Relaxed point defects in SrCaO2 (P4/mmm)

Each is one defect in a periodic cell, named by the atoms that it adds and removes. Nearby atoms may have rearranged, and its site needn't be the most stable one. Unless it was free, the lattice is the bulk crystal's, which may come from another functional.

Ca in place of one O atom (Ca17O31Sr16, charge +3, atomic moments summing to 0.3 μB), loosely relaxed in r2SCAN:
64
Lattice="-7.0676 -7.0676 0 7.0676 -7.0676 0 0 -7.0676 9.986" pbc="T T T"
O -1.756 -8.856 0.02
Sr -3.545 -7.068 0.005
Sr 0.051 -7.068 0.012
O -1.756 -5.28 0.021
O -1.712 -12.509 0.511
O 5.357 -8.693 0.511
Ca -1.757 -14.135 2.497
Ca 1.843 -12.322 2.497
Ca -1.761 -11.52 2.495
O 3.451 -10.795 2.495
O -3.617 -10.407 2.494
O 0.112 -10.413 2.496
Ca 5.307 -9.682 2.496
Ca -5.225 -8.88 2.497
Ca 1.753 -8.813 2.496
Ca -1.747 -8.641 2.497
O -3.523 -7.067 2.495
O -0.053 -7.068 2.495
O 3.209 -7.067 2.495
Ca -1.747 -5.493 2.497
Ca 1.752 -5.321 2.497
O 0.111 -3.722 2.496
O -1.712 -12.51 4.48
O 5.357 -8.693 4.48
Sr 3.523 -14.135 4.986
O 1.786 -12.356 5.011
Sr -7.026 -10.601 5.007
Sr -3.537 -10.616 5.017
Sr 0.041 -10.603 5.007
Sr 3.532 -10.586 5.017
O -1.756 -8.856 4.973
O -5.282 -8.846 5.01
Sr 0.051 -7.068 4.978
Sr 3.491 -7.068 5.028
O -1.755 -5.28 4.974
Sr 0.074 -14.135 5.11
O -5.286 -12.347 5.064
O 1.782 -8.857 5.064
Ca 5.316 -12.367 7.331
Ca -1.752 -8.837 7.331
O -0.034 -17.669 7.488
Ca 1.798 -15.907 7.505
O -3.469 -14.134 7.494
O -0.031 -14.136 7.5
O 3.597 -14.136 7.482
Ca -5.271 -12.364 7.474
Ca 1.797 -12.364 7.505
O -3.467 -10.602 7.488
O -0.034 -10.602 7.488
O 3.6 -10.601 7.488
Ca 1.797 -8.838 7.474
O -0.031 -7.068 7.476
Ca -1.752 -15.904 7.649
Ca -1.75 -12.366 7.65
O 1.782 -15.924 9.916
Sr 3.493 -14.136 9.948
O 1.782 -12.347 9.915
Sr 0.072 -7.067 9.866
Sr 0.041 -17.67 9.969
O -5.282 -12.357 9.968
Sr -3.536 -10.586 9.959
Sr 0.041 -10.601 9.969
Sr 3.531 -10.616 9.959
O 1.785 -8.846 9.969

Ca in place of one O atom (Ca17O31Sr16, charge -1, atomic moments summing to 0.4 μB), relaxed in r2SCAN:
64
Lattice="-7.0676 -7.0676 0 7.0676 -7.0676 0 0 -7.0676 9.986" pbc="T T T"
Sr 0.042 -7.068 0.005
Sr 3.638 -7.066 0.059
Ca -1.712 -11.886 2.152
Ca 5.362 -9.314 2.153
O -0.012 -10.392 2.41
O -0.012 -3.748 2.41
Ca 1.847 -12.321 2.49
O 3.539 -10.669 2.458
O -3.534 -10.529 2.457
Ca -5.231 -8.879 2.489
Ca 1.745 -8.806 2.488
Ca -1.747 -8.738 2.488
O -3.525 -7.071 2.501
O -0.024 -7.067 2.497
Ca -1.752 -5.4 2.488
Ca 1.749 -5.331 2.489
O 3.314 -7.07 2.596
Ca -1.668 -14.135 3.453
Sr -0.001 -17.577 4.93
Sr -0.001 -10.693 4.93
O -5.358 -12.316 5.021
Sr -3.5 -10.64 4.985
Sr 3.566 -10.566 4.985
O -1.744 -8.864 4.966
O 1.71 -8.886 5.021
Sr -3.468 -7.066 5.005
Sr -0.031 -7.068 4.994
O -1.742 -5.27 4.967
O -1.81 -15.774 5.073
O -1.808 -12.499 5.075
O 1.884 -12.335 5.091
O -5.18 -8.869 5.091
Sr 0.264 -14.137 5.198
Sr 3.285 -7.066 5.179
O 0.012 -17.63 7.439
O 0.013 -10.641 7.44
Ca -1.758 -15.881 7.489
Ca 1.86 -15.901 7.509
O -3.579 -14.136 7.545
O 3.589 -14.135 7.514
Ca -1.761 -12.389 7.489
Ca 1.862 -12.368 7.509
Ca -5.354 -12.335 7.489
Ca 5.316 -12.335 7.46
O -3.519 -10.642 7.461
O 3.549 -10.558 7.46
Ca -1.749 -8.867 7.46
Ca 1.711 -8.868 7.488
O 0 -7.066 7.473
O 0.077 -14.133 7.552
O -1.744 -19.297 9.835
O -1.748 -8.974 9.834
Sr 0.064 -17.587 9.892
Sr -3.559 -10.663 9.911
Sr 0.064 -10.679 9.893
Sr 3.511 -10.543 9.91
O 1.733 -19.437 9.973
O -1.762 -15.872 9.963
O 1.844 -15.883 9.979
Sr -3.55 -14.134 9.982
Sr 7.031 -14.14 9.967
O -1.761 -12.397 9.963
O 1.843 -12.387 9.98
O 1.737 -8.835 9.972

Ca in place of one O atom (Ca17O31Sr16, charge -3, atomic moments summing to 0.5 μB), relaxed in r2SCAN:
64
Lattice="-7.0676 -7.0676 0 7.0676 -7.0676 0 0 -7.0676 9.986" pbc="T T T"
Sr -0.002 -10.656 0.029
O -1.773 -8.84 0.015
Sr -3.588 -7.069 0.028
Sr -0.009 -7.067 0.016
Sr 3.562 -7.069 -0.001
O -1.775 -5.295 0.015
Sr -0.002 -3.481 0.028
Ca 0.001 -14.135 2.494
Ca -1.901 -12.23 2.515
Ca 1.902 -12.225 2.478
O -3.531 -10.603 2.491
O 3.536 -10.602 2.491
O 0.002 -10.383 2.492
Ca -5.161 -8.976 2.477
Ca 5.167 -8.976 2.515
Ca -1.734 -8.796 2.494
Ca 1.738 -8.797 2.498
O -3.37 -7.068 2.522
O 0.002 -7.068 2.493
O 3.373 -7.065 2.463
Ca -1.733 -5.34 2.494
Ca 1.735 -5.337 2.499
O 0 -3.75 2.492
Sr 0.007 -17.616 4.955
Sr -3.476 -14.136 4.956
Sr 3.511 -14.136 4.984
O -5.29 -12.363 4.977
Sr 0.007 -10.656 4.955
Sr -3.539 -10.594 5.018
Sr 3.53 -10.608 5.019
O -1.761 -8.839 4.995
O 1.778 -8.84 4.976
Sr 0.012 -7.067 4.969
O -1.762 -5.296 4.995
O -1.818 -15.959 5.177
O 1.812 -15.917 5.159
Sr -0.02 -14.135 5.177
O 1.813 -12.353 5.158
O -1.819 -12.312 5.178
Ca -5.281 -12.355 7.449
Ca 1.789 -8.848 7.449
O 0.019 -7.068 7.404
O 0.001 -17.667 7.485
Ca -1.785 -15.915 7.529
Ca 1.773 -15.92 7.522
O -3.532 -14.135 7.485
O 3.534 -14.134 7.485
Ca -1.784 -12.357 7.529
Ca 1.771 -12.352 7.522
Ca 5.3 -12.352 7.455
O -3.531 -10.59 7.484
O 0.001 -10.602 7.484
O 3.536 -10.614 7.484
Ca -1.769 -8.85 7.455
O -0.014 -14.137 7.566
O 5.258 -12.351 9.817
O -5.245 -12.313 9.798
O -1.808 -8.852 9.815
O 1.821 -8.89 9.798
Sr 0.021 -7.067 9.791
Sr -3.527 -10.595 9.949
Sr 3.54 -10.606 9.949
O 1.765 -15.906 9.982
O 1.766 -12.365 9.983
